Relaxed structures: amorphous SiO2/HfO2 with an oxide layer of 75% Na and 25% Nb

Each slab has the added oxide between SiO2 below and HfO2 above. Learned potentials melted, quenched and relaxed it. DFT then relaxed only its middle, for up to 12 steps.

A slab (Hf24Na6Nb2O104Si24), relaxed in r2SCAN:
160
Lattice="10.5 0 0 0 10.5 0 0 0 29" pbc="T T F"
O 3.003 5.303 5.445
O 2.218 7.992 5.479
O 0.328 6.162 5.678
O 0.389 10.054 5.716
O 3.007 0.001 6.008
O 3.948 2.685 5.999
Si 1.937 6.441 5.983
O 8.006 0.011 6.137
O 5.602 4.932 6.226
O 9.13 8.247 6.205
Si 1.809 9.397 6.241
Si 4.059 4.326 6.291
O 8.254 5.712 6.443
Si 9.46 9.825 6.499
Si 9.542 6.713 6.556
Si 3.913 1.186 6.718
O 5.473 0.71 6.874
Si 6.841 5.403 7.223
Si 6.946 0.243 7.38
O 2.064 6.485 7.609
O 3.537 4.511 7.772
O 1.465 8.93 7.804
O 6.519 6.773 8.046
O 9.767 10.467 7.989
O 10.076 6.903 8.083
O 3.166 1.264 8.163
O 6.835 9.361 8.25
O 7.665 1.368 8.331
O 7.048 4.171 8.278
Si 1.074 7.456 8.444
Si 9.141 1.09 9.006
Si 6.793 7.977 9.105
O 10.055 2.446 9.241
Si 3.451 4.758 9.337
O 3.531 9.313 9.423
Si 3.017 0.364 9.594
O 2.056 3.921 9.71
Si 6.383 3.95 9.748
O 4.76 3.904 9.844
O 3.638 6.344 9.764
O 1.168 7.254 10.037
O 8.084 7.796 10.099
O 1.473 0.243 10.193
Si 0.556 3.428 10.172
O 5.58 8.044 10.172
Si 3.943 7.928 10.34
O 9.344 0.457 10.473
O 6.973 2.68 10.595
O 10.38 4.848 10.592
O 6.81 5.259 10.586
O 3.792 1.241 10.727
Si 0.306 0.798 11.159
Si 0.624 6.197 11.19
O 0.644 2.385 11.454
Si 8.405 7.653 11.705
O 3.551 8.235 11.828
O 9.93 7.081 11.895
O 1.946 5.685 12.013
Si 6.428 5.41 12.148
Si 6.871 2.446 12.216
Si 3.829 1.827 12.282
O 8.204 9.163 12.341
Na 5.412 9.474 12.333
O 3.314 3.409 12.428
O 4.827 5.567 12.354
O 7.294 6.742 12.524
O 10.469 0.135 12.618
O 5.459 1.754 12.598
O 8.013 1.382 12.69
Si 3.305 5.037 12.765
O 6.893 3.975 12.878
Si 8.844 10.498 13.053
Na 2.033 9.11 13.248
O 3.054 0.866 13.271
Na 1.341 2.354 13.947
O 3.138 5.398 14.293
O 9.486 5.444 14.44
O 8.859 10.284 14.623
Na 6.621 4.194 15.464
Na 3.175 0.224 15.642
O 1.307 8.972 15.551
O 1.188 3.689 15.813
O 1.117 1.161 15.856
Nb 9.98 4.816 15.987
Hf 10.299 10.242 16.008
O 8.77 3.301 16.114
O 4.312 3.569 16.197
Hf 2.775 4.89 16.189
O 1.092 6.186 16.412
Hf 1.487 7.965 17.285
O 9.205 5.874 17.403
O 3.34 8.987 17.37
O 10.097 8.863 17.479
O 6.199 9.21 17.519
Hf 1.213 2.268 17.602
O 3.325 6.438 17.572
O 6.109 6.595 17.588
Na 8.09 7.829 17.637
O 9.846 0.972 17.655
O 3.15 1.308 17.656
O 6.51 1.425 17.718
O 6.585 3.893 17.676
Hf 4.847 2.729 17.974
Hf 8.256 2.694 18.042
O 2.495 3.889 18.122
Nb 4.893 8.024 18.077
O 10.303 3.601 18.248
Hf 6.536 5.344 19.141
O 1.402 9.293 19.062
Hf 3.032 0.026 19.222
Hf 6.551 0.019 19.193
Hf 9.774 5.333 19.263
Hf 3.08 5.376 19.33
O 8.205 9.419 19.3
Hf 9.976 10.2 19.31
O 4.771 4.241 19.354
O 1.27 1.328 19.543
O 8.174 4.121 19.494
O 1.193 6.266 19.523
O 4.756 9.392 19.514
O 4.731 1.414 19.656
O 8.267 1.377 19.662
O 8.198 6.605 19.667
O 4.712 6.755 19.669
O 2.981 3.123 21.272
O 6.478 3.124 21.269
O 9.979 3.126 21.269
O 2.981 8.371 21.256
O 6.485 8.375 21.255
O 9.988 8.372 21.253
O 6.483 5.845 21.448
O 2.982 0.596 21.46
O 6.481 0.598 21.463
O 9.984 0.598 21.457
O 2.984 5.842 21.455
O 9.983 5.844 21.453
Hf 1.234 6.959 21.736
Hf 4.733 6.961 21.734
Hf 8.233 6.962 21.734
Hf 1.233 1.712 21.751
Hf 4.732 1.713 21.756
Hf 8.233 1.713 21.753
Hf 6.482 4.38 22.849
Hf 2.982 9.62 22.843
Hf 6.483 9.622 22.845
Hf 9.985 9.621 22.841
Hf 2.983 4.377 22.854
Hf 9.981 4.378 22.851
O 1.228 3.079 23.226
O 4.734 3.082 23.229
O 8.23 3.084 23.225
O 1.232 8.323 23.211
O 4.736 8.328 23.207
O 8.235 8.329 23.207
O 1.233 0.265 23.273
O 4.729 0.269 23.278
O 8.236 0.27 23.273
O 1.233 5.521 23.269
O 4.734 5.526 23.27
O 8.23 5.527 23.268

A slab (Hf24Na6Nb2O104Si24), relaxed in r2SCAN:
160
Lattice="10.5 0 0 0 10.5 0 0 0 28" pbc="T T F"
O 5.545 3.432 5.032
O 0.218 3.483 5.027
O 7.656 1.917 5.101
O 2.867 2.865 5.065
O 0.972 0.906 5.163
O 0.403 8.743 5.22
O 8.999 10.304 5.22
O 10.279 6.094 5.338
O 8.203 4.44 5.436
Si 1.363 2.436 5.554
Si 7.058 3.302 5.649
O 2.228 7.192 5.75
Si 0.024 10.211 5.742
Si 9.795 4.607 5.787
Si 4.264 2.882 5.911
Si 7.805 0.562 5.965
Si 0.621 7.326 5.96
O 6.435 10.212 5.961
O 4.045 9.175 6.21
O 4.459 1.349 6.44
Si 5.028 10.358 6.743
Si 3.308 7.849 6.759
O 4.31 6.599 7.049
O 1.403 2.57 7.175
O 6.815 3.069 7.219
O 4.238 3.925 7.169
O 10.083 4.404 7.399
O 0.079 10.281 7.379
O 8.265 0.832 7.51
O 0.199 7.421 7.545
O 2.075 5.135 7.58
Si 3.682 5.298 7.802
Si 1.043 3.939 7.975
O 2.537 8.238 8.148
O 5.268 10.115 8.323
Si 9.358 0.05 8.431
Si 6.075 3.398 8.573
Si 1.143 7.742 8.817
O 8.645 9.136 8.8
O 5.174 2.374 9.322
O 6.697 4.639 9.252
O 4.035 5.5 9.356
O 1.14 3.576 9.498
O 9.795 0.902 9.718
O 1.29 6.43 9.763
O 7.693 6.888 9.777
O 0.631 8.861 9.85
O 4.495 8.138 9.917
Si 5.175 9.61 9.865
Si 7.949 8.457 10.092
O 6.66 9.36 10.439
Si 4.378 6.645 10.527
Si 7.104 5.597 10.57
O 4.375 0.283 10.653
Si 4.59 1.897 10.853
O 3.174 2.701 11.016
Si 1.649 3.301 11.002
O 5.712 6.113 11.216
Si 9.962 1.155 11.378
Si 1.633 6.297 11.36
O 8.943 8.439 11.358
Si 0.029 8.751 11.374
O 0.688 2.204 11.622
O 7.941 4.713 11.567
O 3.184 6.682 11.593
O 1.506 4.739 11.752
O 8.566 1.632 11.941
O 5.692 2.248 11.908
O 0.113 10.235 11.951
O 0.753 7.465 12.102
Hf 7.272 3.211 12.848
Na 8.375 10.348 13.691
O 5.942 4.253 13.805
O 6.374 9.421 13.946
Na 2.109 2.274 14.119
O 10.338 1.03 14.25
O 0.164 3.923 14.282
Na 3.986 9.245 14.364
O 8.082 2.73 14.532
O 5.051 7.178 14.54
Na 9.757 5.943 14.941
Si 6.385 8.149 14.894
O 7.714 7.203 15.037
O 2.986 0.498 15.102
Na 4.795 1.94 15.206
Nb 9.977 2.509 15.162
O 3.404 3.952 15.216
Hf 4.922 5.286 15.177
O 1 2.372 16.517
O 6.245 8.616 16.498
O 6.255 5.27 16.7
O 6.294 2.276 16.851
O 1.201 5.625 16.941
O 3.755 5.827 16.902
O 3.682 8.945 16.926
O 1.187 9.003 16.929
Hf 2.541 0.193 16.957
Na 7.659 0.308 16.983
O 9.032 2.263 16.987
O 8.861 5.462 16.996
O 8.93 8.903 17.004
Hf 2.461 3.863 17.11
O 3.539 2.064 17.221
Hf 7.761 7.293 17.197
Hf 7.519 3.745 17.414
Hf 2.328 7.357 17.454
O 0.957 0.546 18.389
Hf 5.087 9.038 18.424
Hf 10.248 9.132 18.438
O 6.139 0.194 18.529
Hf 5.096 1.911 18.492
Nb 10.309 2.039 18.475
Hf 10.287 5.544 18.504
Hf 5.035 5.565 18.538
O 6.24 7.245 18.612
O 0.874 3.683 18.668
O 0.907 7.326 18.833
O 3.659 0.18 18.887
O 6.173 3.832 18.878
O 3.577 4.037 18.851
O 8.942 7.242 18.933
O 9.081 0.44 18.961
O 8.891 3.783 18.979
O 3.668 7.3 18.984
O 4.829 2.067 20.594
O 10.08 2.068 20.596
O 4.832 5.569 20.597
O 10.082 5.568 20.597
O 4.832 9.067 20.597
O 10.081 9.067 20.596
O 2.303 2.066 20.791
O 7.553 2.065 20.79
O 2.302 5.564 20.791
O 7.554 5.564 20.792
O 2.304 9.063 20.792
O 7.553 9.065 20.792
Hf 3.416 0.315 21.079
Hf 8.667 0.315 21.079
Hf 3.417 3.814 21.079
Hf 8.668 3.814 21.08
Hf 3.418 7.314 21.081
Hf 8.667 7.316 21.08
Hf 0.831 2.063 22.18
Hf 6.08 2.063 22.18
Hf 0.831 5.563 22.182
Hf 6.082 5.563 22.181
Hf 0.831 9.062 22.181
Hf 6.081 9.062 22.18
O 1.976 0.313 22.602
O 4.784 0.318 22.552
O 7.226 0.313 22.602
O 10.035 0.317 22.553
O 1.977 3.813 22.605
O 4.785 3.817 22.552
O 7.227 3.813 22.604
O 10.035 3.817 22.554
O 1.976 7.311 22.604
O 4.784 7.317 22.555
O 7.226 7.312 22.604
O 10.034 7.318 22.556

A slab (Hf24Na6Nb2O104Si24), relaxed in r2SCAN:
160
Lattice="10.5 0 0 0 10.5 0 0 0 28" pbc="T T F"
O 1.528 5.65 5.153
O 10.086 7.745 5.252
O 7.409 8.107 5.34
O 4.692 8.739 5.294
O 2.846 0.21 5.402
O 0.362 1.265 5.428
O 2.357 2.89 5.354
O 3.949 4.829 5.778
Si 0.961 7.053 5.834
O 2.122 8.178 5.773
O 8.904 10.155 5.822
Si 1.901 1.433 5.916
Si 2.369 4.428 5.908
Si 8.849 8.543 5.973
Si 3.306 9.261 6
O 8.444 2.309 6.053
O 6.804 4.389 6.066
Si 5.981 8.136 6.104
Si 9.491 1.085 6.274
Si 5.364 5.053 6.548
O 5.612 6.641 6.587
Si 8.04 3.655 6.877
O 9.398 4.539 7.129
O 1.598 4.3 7.363
O 0.579 6.617 7.351
O 6.166 9.104 7.412
O 1.927 1.31 7.549
O 8.875 8.168 7.548
O 3.611 9.394 7.6
O 9.86 1.13 7.861
Si 0.256 5.11 7.867
O 5.057 4.369 7.978
O 7.438 3.297 8.354
Si 4.966 9.235 8.491
Si 0.757 1.27 8.665
O 5.256 0.236 8.977
Si 9.052 8.142 9.175
Si 6.075 4.059 9.298
O 10.208 5.086 9.449
O 8.249 6.794 9.545
O 4.879 8.008 9.505
O 1.255 10.472 9.485
O 0.1 8.015 9.741
O 0.822 2.463 9.752
O 2.609 6.754 9.92
O 8.277 9.348 10.027
O 5.514 2.669 10.093
O 5.136 5.377 10.131
Na 8.332 2.197 10.195
Si 5.15 1.095 10.314
O 7.475 4.501 10.348
Si 8.805 5.471 10.288
Si 4.23 6.717 10.289
Si 1.428 7.643 10.649
Si 2.141 0.044 10.848
O 3.622 0.762 10.841
O 6.375 0.422 11.195
O 2.166 8.988 11.257
Si 0.764 2.46 11.427
Si 7.361 9.605 11.376
O 9.795 2.841 11.793
O 6.588 8.253 11.811
O 1.19 0.895 11.865
O 9.051 5.874 11.862
O 4.274 7.097 11.868
O 0.929 6.875 11.969
O 2.017 3.313 12.086
Na 6.254 5.052 12.106
O 8.27 10.028 12.65
Si 5.379 7.81 12.832
Si 10.166 6.508 12.913
O 4.513 3.981 13.083
Si 3.134 3.133 13.259
O 3.396 1.601 13.644
O 4.843 9.103 13.591
Na 9.154 3.442 13.733
Na 0.52 9.986 13.693
O 5.809 6.575 13.808
O 0.034 5.275 13.888
O 9.746 7.741 13.867
O 6.192 0.88 14.286
Nb 7.778 0.06 14.445
O 9.211 1.225 14.5
Hf 4.445 5.335 14.649
Hf 4.176 0.144 14.681
O 2.646 3.909 14.652
O 2.931 6.498 14.781
O 2.447 9.66 14.983
O 7.559 8.934 15.447
O 0.049 3.2 15.491
Nb 1.06 4.72 15.465
Hf 9.475 7.823 15.975
Hf 2.717 8.04 16.006
O 0.751 6.752 16.099
O 10.215 9.741 16.275
Hf 9.854 1.461 16.469
O 4.816 4.896 16.477
O 8.328 6.323 16.512
O 4.588 8.432 16.528
O 4.702 0.535 16.58
O 7.724 0.64 16.732
Hf 6.3 9.482 17.082
O 1.075 1.104 17.281
O 1.249 4.667 17.287
O 9.073 2.699 17.809
O 2.016 8.148 17.896
O 9.909 7.878 18.097
Hf 0.723 9.866 18.209
O 3.288 2.902 18.253
O 6.89 8.122 18.251
Hf 4.24 1.248 18.449
Hf 4.543 4.439 18.358
Hf 0.92 6.378 18.39
O 5.895 2.728 18.457
Hf 7.966 6.463 18.454
Hf 7.602 1.691 18.558
Na 1.008 2.895 18.765
O 6.095 0.118 18.875
Na 4.14 8.03 18.91
O 9.582 0.173 18.974
O 6.292 5.396 18.967
O 9.714 5.443 19.02
O 2.867 5.579 18.977
O 2.741 10.489 18.998
O 0.947 1.458 20.622
O 4.448 1.456 20.624
O 7.95 1.459 20.623
O 0.95 6.706 20.622
O 4.449 6.706 20.619
O 7.948 6.709 20.621
O 0.953 4.18 20.818
O 4.451 4.18 20.819
O 7.951 4.181 20.817
O 0.955 9.431 20.82
O 4.451 9.43 20.82
O 7.951 9.432 20.818
Hf 2.704 0.045 21.109
Hf 6.201 0.045 21.108
Hf 9.703 0.045 21.106
Hf 2.702 5.295 21.106
Hf 6.201 5.295 21.105
Hf 9.702 5.295 21.104
Hf 0.951 2.708 22.207
Hf 4.451 2.71 22.208
Hf 7.952 2.71 22.207
Hf 0.952 7.958 22.206
Hf 4.451 7.957 22.206
Hf 7.95 7.959 22.206
O 2.699 1.417 22.579
O 6.201 1.417 22.579
O 9.701 1.413 22.579
O 2.702 3.858 22.636
O 6.202 3.857 22.633
O 9.701 3.854 22.629
O 2.703 6.666 22.576
O 6.199 6.665 22.576
O 9.7 6.663 22.576
O 2.702 9.107 22.638
O 6.201 9.106 22.634
O 9.702 9.103 22.629

A slab (Hf24Na6Nb2O104Si24), relaxed in r2SCAN:
160
Lattice="10.5 0 0 0 10.5 0 0 0 29" pbc="T T F"
O 2.196 9.582 5.475
O 3.457 1.497 5.614
O 4.907 9.695 5.633
O 2.229 6.995 5.76
O 3.56 4.339 5.857
O 10.252 8.343 5.99
Si 3.481 10.419 6.045
Si 1.383 8.343 6.194
O 7.583 8.795 6.245
Si 3.714 2.834 6.544
Si 2.72 5.62 6.524
Si 6.082 9.27 6.71
O 9.355 0.16 6.83
O 10.402 2.577 6.755
O 1.267 4.969 6.844
Si 9.071 9.065 6.901
O 5.261 2.635 7.064
O 6.335 0.138 7.525
Si 0.986 3.529 7.518
Si 9.438 1.567 7.611
O 2.467 2.821 7.641
O 5.471 8.047 7.574
O 3.37 10.364 7.685
O 7.912 2.169 7.763
O 3.667 6.087 7.77
O 1.453 8.596 7.8
Si 6.341 1.71 7.88
O 9.073 8.654 8.489
Si 4.519 7.212 8.582
Si 2.511 9.425 8.703
O 0.241 3.894 8.892
O 10.253 1.353 9.005
O 9.43 6.233 9.23
O 5.537 1.907 9.326
O 3.45 8.221 9.293
O 5.355 6.57 9.827
Si 9.104 7.693 9.776
O 1.648 10.189 9.801
Si 10.207 5.004 9.913
Si 1.159 1.216 10.016
O 2.666 1.967 10.043
Si 4.317 1.997 10.44
O 7.742 7.561 10.606
O 0.965 5.73 10.665
O 5.682 8.981 10.807
O 10.262 8.107 10.867
O 9.218 4.35 11.023
Si 6.169 7.461 10.978
O 4.499 3.376 11.316
O 4.691 0.815 11.431
O 0.453 1.438 11.442
Na 3.258 5.639 11.408
Si 0.572 6.951 11.745
Si 4.959 9.836 12.011
O 3.542 9.187 12.265
Na 9.484 9.953 12.331
O 5.973 6.812 12.444
O 1.918 7.223 12.477
Si 9.568 4.659 12.602
O 9.926 6.255 12.698
Si 0.21 2.124 12.907
O 0.397 3.737 12.86
Si 4.689 3.406 12.972
O 6.074 9.862 13.169
O 9.166 1.765 13.292
O 4.398 4.958 13.328
O 6.165 3.021 13.475
O 3.588 2.409 13.559
O 0.693 9.269 13.627
O 8.48 4.378 13.71
Si 5.126 6.347 13.861
Nb 2.491 8.655 13.886
O 1.187 1.496 13.959
Na 8.112 6.978 14.148
O 3.96 7.374 14.168
O 8.483 9.382 14.227
Nb 7.76 2.524 14.425
Si 2.696 1.456 14.542
O 3.182 10.413 14.509
Si 6.96 9.777 14.563
O 6.987 0.895 14.978
O 6.149 6.178 15.07
Hf 10.334 9.213 15.536
O 1.821 8.125 15.593
O 6.179 8.87 15.618
Na 9.671 5.047 15.942
O 9.414 7.535 15.863
O 2.732 1.985 16.007
O 8.241 3.082 16.076
Na 4.721 0.057 16.23
O 9.977 0.498 16.462
Hf 6.125 7.152 16.995
O 7.793 5.881 17.326
O 4.153 6.588 17.308
O 0.51 6.108 17.502
O 3.639 9.095 17.491
O 3.998 3.917 17.625
O 0.445 8.765 17.593
Hf 9.303 1.961 17.726
Na 5.897 2.647 17.675
O 0.59 3.203 17.671
Hf 2.362 7.532 17.679
O 7.556 8.472 17.799
O 7.436 1.094 17.925
Hf 9.337 7.354 17.948
Hf 2.666 2.463 17.952
O 4.352 1.259 18.186
O 2.008 0.804 18.991
O 5.945 6.342 19.004
Hf 0.594 4.804 19.06
Hf 4.205 5.185 19.074
Hf 7.608 10.023 19.102
Hf 3.878 10.13 19.126
Hf 7.544 5.021 19.24
O 2.355 6.092 19.169
Hf 0.548 10.011 19.204
O 9.521 0.786 19.293
O 9.049 3.532 19.271
O 9.346 6.051 19.494
O 5.899 3.81 19.619
O 2.229 8.743 19.602
O 9.304 8.764 19.612
O 5.75 9.37 19.581
O 2.282 3.6 19.658
O 0.537 4.794 21.279
O 4.037 4.793 21.281
O 7.539 4.795 21.28
O 0.537 10.043 21.262
O 4.034 10.042 21.261
O 7.536 10.042 21.263
O 0.539 2.272 21.47
O 4.042 2.269 21.47
O 7.541 2.271 21.471
O 0.538 7.516 21.462
O 4.039 7.517 21.464
O 7.538 7.516 21.463
Hf 2.288 8.634 21.746
Hf 5.789 8.633 21.746
Hf 9.289 8.632 21.746
Hf 2.29 3.385 21.766
Hf 5.79 3.385 21.767
Hf 9.289 3.387 21.766
Hf 0.539 0.796 22.849
Hf 4.04 0.795 22.849
Hf 7.54 0.796 22.85
Hf 0.538 6.052 22.859
Hf 4.038 6.054 22.86
Hf 7.538 6.053 22.86
O 2.286 4.761 23.235
O 5.788 4.761 23.234
O 9.287 4.761 23.235
O 2.29 10.008 23.214
O 5.787 10.008 23.213
O 9.291 10.006 23.214
O 2.29 1.946 23.286
O 5.792 1.946 23.288
O 9.29 1.945 23.288
O 2.287 7.202 23.279
O 5.788 7.203 23.281
O 9.288 7.202 23.281

A slab (Hf24Na6Nb2O104Si24), relaxed in r2SCAN:
160
Lattice="10.5 0 0 0 10.5 0 0 0 28" pbc="T T F"
O 2.8 1.732 5.013
O 3.78 4.45 5.107
O 2.109 9.531 5.246
O 5.702 6.305 5.362
O 2.849 6.98 5.439
Si 3.501 2.99 5.796
Si 4.111 5.93 5.757
O 8.087 7.658 5.832
Si 2.239 0.499 5.944
O 0.204 7.961 6.144
Si 1.842 8.138 6.088
O 8.111 5.045 6.234
Si 7.133 6.383 6.234
O 4.866 2.257 6.286
O 9.102 10.183 6.349
O 0.777 1.049 6.371
Si 9.228 8.556 6.601
O 8.94 2.442 6.659
Si 9.775 1.052 6.958
O 2.535 3.349 7.06
O 3.264 0.193 7.225
Si 8.142 3.76 7.26
O 4.159 5.885 7.381
O 6.579 3.515 7.537
O 2.259 8.384 7.656
Si 5.511 2.351 7.76
O 6.653 6.576 7.776
O 4.837 8.443 7.79
Si 3.508 9.333 8.119
Si 5.133 6.892 8.225
O 8.918 8.432 8.192
O 6.283 1.079 8.406
O 9.939 0.973 8.578
Si 2.794 3.078 8.63
O 4.367 2.756 8.829
O 8.663 4.085 8.77
O 1.93 1.714 9.07
Si 9.926 8.521 9.573
Si 0.612 0.921 9.678
O 2.368 4.224 9.665
O 0.519 9.741 9.725
O 3.693 9.652 9.692
O 4.824 6.692 9.802
Si 6.585 1.285 9.999
O 0.243 7.185 10.05
Si 7.85 4.059 10.153
O 6.827 2.824 10.299
O 7.872 0.416 10.388
O 6.882 5.331 10.384
O 6.21 8.934 10.71
O 8.797 8.529 10.782
O 5.306 0.816 10.908
Si 4.805 9.748 10.866
Si 5.439 5.781 11.005
O 0.284 1.632 11.073
Si 2.703 4.478 11.244
Si 7.64 9.542 11.198
O 8.928 4.014 11.332
O 4.356 4.604 11.354
O 2.047 5.893 11.601
Si 0.929 7.085 11.575
O 1.752 8.48 11.743
Na 8.376 6.45 12.044
O 2.254 3.304 12.274
O 4.193 9.277 12.265
O 2.324 0.533 12.414
O 5.843 6.483 12.404
Si 2.616 9.468 12.659
Na 4.509 2.232 12.755
O 10.412 6.872 12.777
O 7.679 9.859 12.796
Nb 0.975 1.837 12.948
O 7.945 1.998 12.892
Si 8.639 3.481 12.864
O 10.098 0.381 13.22
Si 8.536 0.612 13.515
O 10.134 3.27 13.46
O 7.667 4.592 13.476
Nb 5.971 5.594 14.198
O 2.385 9.063 14.181
Na 0.531 5.222 14.332
Na 0.02 8.594 14.342
O 5.042 1.069 14.622
O 5.135 3.941 14.557
Na 6.189 9.664 14.749
O 1.358 1.595 14.804
O 4.445 6.667 14.934
O 8.269 0.496 15.075
O 7.041 6.425 15.32
Hf 3.078 7.912 15.643
O 1.505 6.823 15.762
Hf 5.088 2.384 15.93
Hf 1.612 0.963 16.712
O 3.278 2.154 16.807
O 2.64 9.721 16.808
O 6.923 9.469 16.904
O 6.622 1.705 17.049
O 6.174 4.242 17.05
Hf 8.222 0.457 17.08
O 10.257 4.569 17.064
O 10.273 10.343 17.075
Na 8.235 5.834 17.174
O 3.04 4.96 17.291
Hf 4.985 5.803 17.536
O 4.01 7.657 17.467
Hf 1.056 6.014 17.589
O 9.88 7.301 17.645
O 1.225 2.258 18.241
O 6.492 6.884 18.277
O 8.631 2.029 18.42
Hf 3.098 3.375 18.611
Hf 10.325 8.901 18.648
Hf 6.711 3.118 18.656
Hf 10.051 3.447 18.712
Hf 6.555 8.746 18.681
Hf 3.054 8.972 18.724
O 1.571 7.597 18.794
O 4.84 2.432 18.87
O 8.393 9.728 19.049
O 8.313 4.51 19.181
O 1.297 4.696 19.224
O 4.738 4.926 19.239
O 4.883 9.753 19.182
O 1.441 10.128 19.192
O 3.12 3.506 20.832
O 6.62 3.505 20.834
O 10.12 3.507 20.836
O 3.121 8.755 20.833
O 6.62 8.755 20.834
O 10.119 8.757 20.832
O 3.12 0.782 21.029
O 6.621 0.783 21.03
O 10.12 0.783 21.03
O 3.12 6.033 21.03
O 6.622 6.032 21.03
O 10.121 6.035 21.026
Hf 1.37 4.92 21.318
Hf 4.87 4.92 21.318
Hf 8.371 4.92 21.317
Hf 1.369 10.17 21.315
Hf 4.87 10.17 21.317
Hf 8.369 10.171 21.317
Hf 3.12 2.256 22.416
Hf 6.62 2.257 22.418
Hf 10.121 2.256 22.418
Hf 3.121 7.506 22.417
Hf 6.622 7.505 22.417
Hf 10.121 7.505 22.416
O 1.369 1.109 22.84
O 4.87 1.11 22.842
O 8.371 1.111 22.842
O 1.373 3.55 22.79
O 4.866 3.551 22.791
O 8.367 3.552 22.792
O 1.369 6.36 22.842
O 4.871 6.36 22.842
O 8.373 6.359 22.842
O 1.369 8.801 22.788
O 4.87 8.8 22.79
O 8.369 8.8 22.79

A slab (Hf24Na6Nb2O104Si24), relaxed in r2SCAN:
160
Lattice="10.5 0 0 0 10.5 0 0 0 29" pbc="T T F"
O 10.183 8.895 5.378
O 0.717 1.18 5.601
O 9.416 6.224 5.649
O 10.373 3.712 5.727
O 7.665 4.291 5.998
O 4.187 0.811 6.096
O 5.076 3.48 6.141
Si 9.2 7.764 6.144
Si 0.645 10.102 6.073
O 7.568 8.087 6.197
O 2.205 9.547 6.229
O 2.51 2.918 6.278
Si 9.216 4.729 6.303
Si 0.905 2.618 6.403
O 4.89 8.663 6.551
Si 3.995 2.358 6.67
Si 6.223 4.49 6.746
O 5.842 6.102 6.708
Si 3.746 9.859 6.769
Si 6.169 7.696 7.006
O 10.27 10.38 7.406
O 9.73 7.758 7.679
O 9.373 4.705 7.933
O 0.59 2.769 8.023
O 4.166 2.169 8.29
O 6.368 3.982 8.274
Si 9.988 9.17 8.42
O 3.679 10.112 8.389
O 6.127 0.39 8.571
O 6.428 7.874 8.63
Si 10.389 3.931 8.945
O 0.977 9.071 9.04
Si 4.596 0.791 9.052
O 8.571 9.499 9.097
O 8.304 1.618 9.346
O 1.131 4.92 9.258
Si 7.509 0.208 9.508
Si 5.974 4.32 9.798
O 5.956 5.876 10.094
Si 6.693 7.291 10.149
O 9.724 3.463 10.328
O 4.498 3.911 10.373
O 2.077 7.097 10.405
Si 1.51 8.602 10.442
O 4.427 0.903 10.644
Si 8.369 2.621 10.618
Si 1.323 5.697 10.637
O 7.07 3.574 10.685
O 8.179 7.041 10.798
O 7.15 0.093 11.076
O 2.675 9.467 11.129
O 10.425 5.934 11.325
O 5.923 8.153 11.271
O 0.176 8.841 11.321
O 2.224 4.809 11.634
Si 3.655 4.079 11.722
Si 9.044 6.37 12.032
O 8.403 1.913 12.058
Si 4.309 1.354 12.188
O 3.293 2.606 12.291
Si 7.201 0.8 12.668
Si 2.976 9.324 12.705
O 5.769 1.75 12.767
O 8.426 5.226 12.915
Si 5.783 8.473 12.855
Si 0.031 8.794 12.917
O 4.314 4.816 13.01
O 4.153 8.33 13.086
O 3.477 0.307 13.163
O 9.63 7.478 13.167
O 6.42 9.891 13.251
O 1.628 8.749 13.458
O 9.782 10.051 13.483
Na 9.229 3.264 13.73
Na 6.421 5.183 13.861
O 6.353 7.443 13.954
O 7.895 1.145 14.237
Nb 3.091 4.791 14.594
Na 9.55 6.091 14.843
O 0.13 1.867 14.866
O 1.225 4.968 15.009
Nb 9.534 0.504 15.174
Na 2.222 1.127 15.345
Na 6.031 1.948 15.341
O 3.884 6.102 15.447
Na 2.506 8.094 15.627
O 3.551 3.416 15.71
Hf 6.458 8.002 15.898
O 0.533 9.791 15.88
O 6.14 4.179 16.015
O 7.743 9.502 15.997
O 7.819 6.574 16.094
O 4.607 8.999 16.126
O 9.19 3.895 16.195
Hf 0.568 4.379 16.908
Hf 7.734 4.903 17.128
O 9.401 0.77 17.183
Hf 4.585 4.574 17.323
O 5.667 6.346 17.401
O 5.939 0.893 17.503
O 2.591 0.309 17.58
O 2.492 5.431 17.579
O 9.824 5.763 17.671
Hf 4.442 9.9 17.857
Hf 0.505 9.973 17.884
Hf 7.785 10.293 17.914
O 1.22 2.884 17.959
O 6.369 8.822 18.207
O 1.126 8.092 18.304
O 4.07 3.01 18.54
O 6.542 3.851 18.513
O 9.242 9 18.586
O 3.959 8.273 18.946
Hf 2.434 1.789 19.078
Hf 2.487 6.771 19.086
Hf 9.678 7.098 19.136
Hf 5.895 2.101 19.194
Hf 5.802 7.165 19.196
O 7.753 6.343 19.387
O 0.902 0.529 19.59
O 4.276 0.695 19.63
O 7.501 0.83 19.611
O 4.293 5.787 19.608
O 0.759 5.954 19.747
O 2.48 1.908 21.282
O 5.979 1.906 21.283
O 9.486 1.91 21.284
O 2.478 7.158 21.281
O 5.983 7.154 21.279
O 9.49 7.16 21.282
O 2.477 4.63 21.479
O 5.979 4.628 21.476
O 9.48 4.631 21.476
O 2.481 9.881 21.482
O 5.98 9.878 21.476
O 9.482 9.881 21.481
Hf 0.731 0.496 21.769
Hf 4.229 0.494 21.767
Hf 7.729 0.493 21.768
Hf 0.729 5.747 21.765
Hf 4.227 5.743 21.761
Hf 7.729 5.743 21.763
Hf 2.476 3.158 22.868
Hf 5.977 3.156 22.867
Hf 9.48 3.16 22.868
Hf 2.481 8.407 22.868
Hf 5.98 8.404 22.866
Hf 9.483 8.409 22.87
O 0.73 1.866 23.241
O 4.228 1.861 23.241
O 7.726 1.861 23.239
O 0.73 7.114 23.241
O 4.231 7.109 23.235
O 7.731 7.111 23.235
O 0.726 4.308 23.294
O 4.228 4.302 23.289
O 7.728 4.304 23.29
O 0.732 9.556 23.298
O 4.232 9.551 23.293
O 7.728 9.553 23.294
